Relaxed structures: C2/m Ni3Sn4(001) on Pm-3m PbTiO3(100)

2 cells of Ni3Sn4(001) on 3 of PbTiO3(100), with [010] along [010]; the film is strained by −2.8% and −2.9% in the plane and +2.9% along its normal. The learned potential PET-MAD placed the film on the substrate, for up to three pairs of terminations. DFT then relaxed up to 6 Å on each side of the interface, with the rest of the substrate held and the rest of the film rigid, and the same atoms of each slab alone.

The interface (18 Ni, 45 O, 15 Pb, 24 Sn and 15 Ti atoms), relaxed in r2SCAN+rVV10:
117
Lattice="3.9296 0 0 0 11.7887 0 0 0 48" pbc="T T F"
Pb 0.438 0.048 7.372
O 1.829 1.958 7.357
Pb 0.438 3.977 7.372
O 1.829 5.888 7.357
Pb 0.438 7.907 7.372
O 1.829 9.817 7.357
Ti 2.093 1.986 9.231
O 1.842 3.921 9.24
Ti 2.093 5.916 9.231
O 1.842 7.851 9.24
Ti 2.093 9.846 9.231
O 1.842 11.78 9.24
O 3.89 1.934 9.278
O 3.89 5.864 9.278
O 3.89 9.793 9.278
Pb 0.21 0.032 11.286
O 1.879 1.951 11.254
Pb 0.21 3.962 11.286
O 1.879 5.88 11.254
Pb 0.21 7.891 11.286
O 1.879 9.81 11.254
O 1.965 0 13.214
O 0 1.965 13.214
Ti 1.965 1.965 13.214
O 1.965 3.93 13.214
O 0 5.894 13.214
Ti 1.965 5.894 13.214
O 1.965 7.859 13.214
O 0 9.824 13.214
Ti 1.965 9.824 13.214
Pb 0 0 15.179
O 1.965 1.965 15.179
Pb 0 3.93 15.179
O 1.965 5.894 15.179
Pb 0 7.859 15.179
O 1.965 9.824 15.179
O 1.965 0 17.144
O 0 1.965 17.144
Ti 1.965 1.965 17.144
O 1.965 3.93 17.144
O 0 5.894 17.144
Ti 1.965 5.894 17.144
O 1.965 7.859 17.144
O 0 9.824 17.144
Ti 1.965 9.824 17.144
Pb 0 0 19.109
O 1.965 1.965 19.109
Pb 0 3.93 19.109
O 1.965 5.894 19.109
Pb 0 7.859 19.109
O 1.965 9.824 19.109
O 1.992 0.016 21.048
Ti 1.932 1.911 21.05
O 2 3.948 21.045
Ti 1.931 5.859 21.015
O 0.021 2.018 21.081
O 0.021 5.929 21.077
O 1.997 7.864 21.143
O 0.021 9.797 21.087
Ti 1.935 9.861 21.083
Pb 3.879 7.901 22.889
O 1.999 2.056 23.046
Pb 3.868 3.767 22.962
O 1.995 5.818 23.049
O 1.993 9.894 23.072
Pb 3.871 11.716 23.35
Ti 1.96 5.88 24.842
O 0.023 1.988 24.916
O 1.986 7.804 24.871
Ti 1.891 2.036 24.97
Ti 1.966 9.629 25.023
O 0.012 9.835 25.042
O 1.991 0.069 25.118
O 1.993 3.968 25.08
O 0.016 5.913 25.192
Ni 1.973 3.822 27.047
Ni 0.011 9.769 27.001
Sn 0.009 5.426 27.304
Sn 1.981 11.463 27.288
Sn 0.004 2.316 27.698
Sn 1.976 8.233 27.749
Ni 1.975 5.965 28.711
Ni 0.015 0.093 28.761
Sn 1.975 3.658 29.704
Sn 0.012 9.561 29.675
Sn 1.978 0.51 30.403
Sn 0.011 6.4 30.384
Ni 0.012 2.181 30.463
Ni 1.977 8.067 30.455
Ni 1.977 2.53 32.169
Ni 0.012 8.425 32.169
Sn 0.012 4.243 32.286
Sn 1.977 10.138 32.286
Sn 0.012 1.047 32.94
Sn 1.977 6.941 32.94
Ni 1.977 4.678 33.905
Ni 0.012 10.573 33.905
Sn 1.976 2.419 34.87
Sn 0.011 8.313 34.87
Sn 0.012 5.12 35.52
Sn 1.977 11.014 35.52
Ni 0.011 0.936 35.639
Ni 1.976 6.83 35.639
Ni 1.976 1.268 37.313
Ni 0.011 7.163 37.313
Sn 0.01 2.946 37.473
Sn 1.975 8.841 37.473
Sn 1.975 5.646 38.033
Sn 0.01 11.541 38.033
Ni 1.974 3.33 39.038
Ni 0.009 9.225 39.038
Sn 1.973 1.098 40.15
Sn 0.008 6.992 40.15
Ni 1.973 5.415 40.514
Ni 0.008 11.309 40.514
Sn 0.009 3.791 40.669
Sn 1.974 9.685 40.669

The strained slab of C2/m Ni3Sn4(001) alone (18 Ni and 24 Sn atoms), relaxed in r2SCAN+rVV10:
42
Lattice="3.9296 0 0 0 11.7887 0 0 0 26.88" pbc="T T F"
Sn 0.015 5.608 6.66
Sn 1.979 11.503 6.659
Ni 1.979 3.95 6.832
Ni 0.015 9.845 6.832
Sn 0.014 2.361 7.221
Sn 1.979 8.255 7.22
Ni 0.015 0.102 8.301
Ni 1.979 5.996 8.301
Sn 1.979 3.694 9.308
Sn 0.015 9.588 9.308
Sn 1.979 0.5 9.85
Sn 0.015 6.395 9.85
Ni 0.015 2.173 10.002
Ni 1.979 8.068 10.002
Ni 1.98 2.522 11.701
Ni 0.015 8.416 11.701
Sn 0.015 4.235 11.818
Sn 1.98 10.129 11.818
Sn 0.015 1.039 12.472
Sn 1.98 6.933 12.472
Ni 1.98 4.67 13.437
Ni 0.015 10.564 13.437
Sn 1.979 2.41 14.402
Sn 0.015 8.305 14.402
Sn 0.015 5.111 15.052
Sn 1.98 11.006 15.052
Ni 0.014 0.928 15.171
Ni 1.979 6.822 15.171
Ni 1.979 1.26 16.845
Ni 0.014 7.155 16.845
Sn 0.013 2.938 17.005
Sn 1.978 8.832 17.005
Sn 1.978 5.638 17.564
Sn 0.013 11.533 17.564
Ni 1.977 3.322 18.57
Ni 0.012 9.216 18.57
Sn 1.976 1.089 19.682
Sn 0.011 6.984 19.682
Ni 1.976 5.406 20.045
Ni 0.011 11.301 20.045
Sn 0.012 3.783 20.201
Sn 1.977 9.677 20.201

The interface (18 Ni, 45 O, 15 Pb, 24 Sn and 15 Ti atoms), relaxed in r2SCAN+rVV10:
117
Lattice="3.9296 0 0 0 11.7887 0 0 0 48" pbc="T T F"
O 2.028 0.051 7.169
O 0.057 2.022 7.165
O 2.028 3.98 7.169
O 0.057 5.951 7.165
O 2.028 7.91 7.169
O 0.057 9.881 7.165
Ti 1.885 1.895 7.309
Ti 1.885 5.824 7.309
Ti 1.885 9.754 7.309
Pb 3.807 3.828 9.001
Pb 3.807 7.758 9.001
Pb 3.807 11.688 9.001
O 2.018 2.011 9.134
O 2.018 5.941 9.134
O 2.018 9.871 9.134
O 2.021 0.035 11.134
O 0.043 2.012 11.132
O 2.021 3.965 11.134
O 0.043 5.941 11.132
O 2.021 7.894 11.134
O 0.043 9.871 11.132
Ti 1.895 1.903 11.154
Ti 1.895 5.833 11.154
Ti 1.895 9.762 11.154
Pb 0 0 13.074
O 1.965 1.965 13.074
Pb 0 3.93 13.074
O 1.965 5.894 13.074
Pb 0 7.859 13.074
O 1.965 9.824 13.074
O 1.965 0 15.039
O 0 1.965 15.039
Ti 1.965 1.965 15.039
O 1.965 3.93 15.039
O 0 5.894 15.039
Ti 1.965 5.894 15.039
O 1.965 7.859 15.039
O 0 9.824 15.039
Ti 1.965 9.824 15.039
Pb 0 0 17.004
O 1.965 1.965 17.004
Pb 0 3.93 17.004
O 1.965 5.894 17.004
Pb 0 7.859 17.004
O 1.965 9.824 17.004
O 1.965 0 18.969
O 0 1.965 18.969
Ti 1.965 1.965 18.969
O 1.965 3.93 18.969
O 0 5.894 18.969
Ti 1.965 5.894 18.969
O 1.965 7.859 18.969
O 0 9.824 18.969
Ti 1.965 9.824 18.969
O 1.915 1.96 20.931
Pb 0.112 3.793 20.896
O 1.913 5.998 20.893
Pb 0.092 7.737 20.898
Pb 0.139 11.714 20.924
O 1.921 9.881 20.984
O 1.907 3.946 22.791
O 3.903 5.933 22.808
O 3.908 2.01 22.91
Ti 2.04 5.822 22.871
O 1.915 7.908 22.94
Ti 2.029 9.73 22.94
O 1.898 0.038 22.972
Ti 2.041 1.895 22.97
O 3.897 9.916 23.001
Pb 0.213 3.822 24.658
O 1.875 5.899 24.744
Pb 0.128 11.612 24.765
O 1.908 2.142 24.897
Pb 0.088 7.47 24.897
O 1.914 10.008 25.021
Ni 1.901 2.056 26.959
Sn 1.945 9.522 27.152
Ni 3.914 7.922 27.442
Sn 3.861 3.633 27.643
Sn 3.868 0.557 27.896
Sn 1.946 6.388 27.893
Ni 3.898 10.038 28.755
Ni 1.907 4.191 29.027
Sn 1.914 1.868 29.846
Sn 3.889 7.786 29.95
Sn 1.923 10.485 30.428
Ni 3.883 0.363 30.583
Sn 3.879 4.599 30.609
Ni 1.92 6.281 30.661
Ni 1.918 0.715 32.336
Ni 3.883 6.61 32.336
Sn 3.883 2.428 32.453
Sn 1.919 8.323 32.453
Sn 1.918 5.126 33.106
Sn 3.883 11.021 33.106
Ni 1.919 2.863 34.072
Ni 3.883 8.758 34.072
Sn 1.918 0.604 35.036
Sn 3.883 6.498 35.036
Sn 3.883 3.305 35.687
Sn 1.919 9.199 35.687
Ni 1.918 5.016 35.806
Ni 3.883 10.91 35.806
Ni 3.882 5.348 37.48
Ni 1.917 11.242 37.48
Sn 3.882 1.131 37.639
Sn 1.917 7.026 37.639
Sn 1.917 3.832 38.199
Sn 3.882 9.726 38.199
Ni 1.916 1.516 39.204
Ni 3.881 7.41 39.204
Sn 3.88 5.177 40.317
Sn 1.915 11.072 40.317
Ni 1.914 3.6 40.68
Ni 3.879 9.494 40.68
Sn 3.88 1.976 40.835
Sn 1.916 7.87 40.835
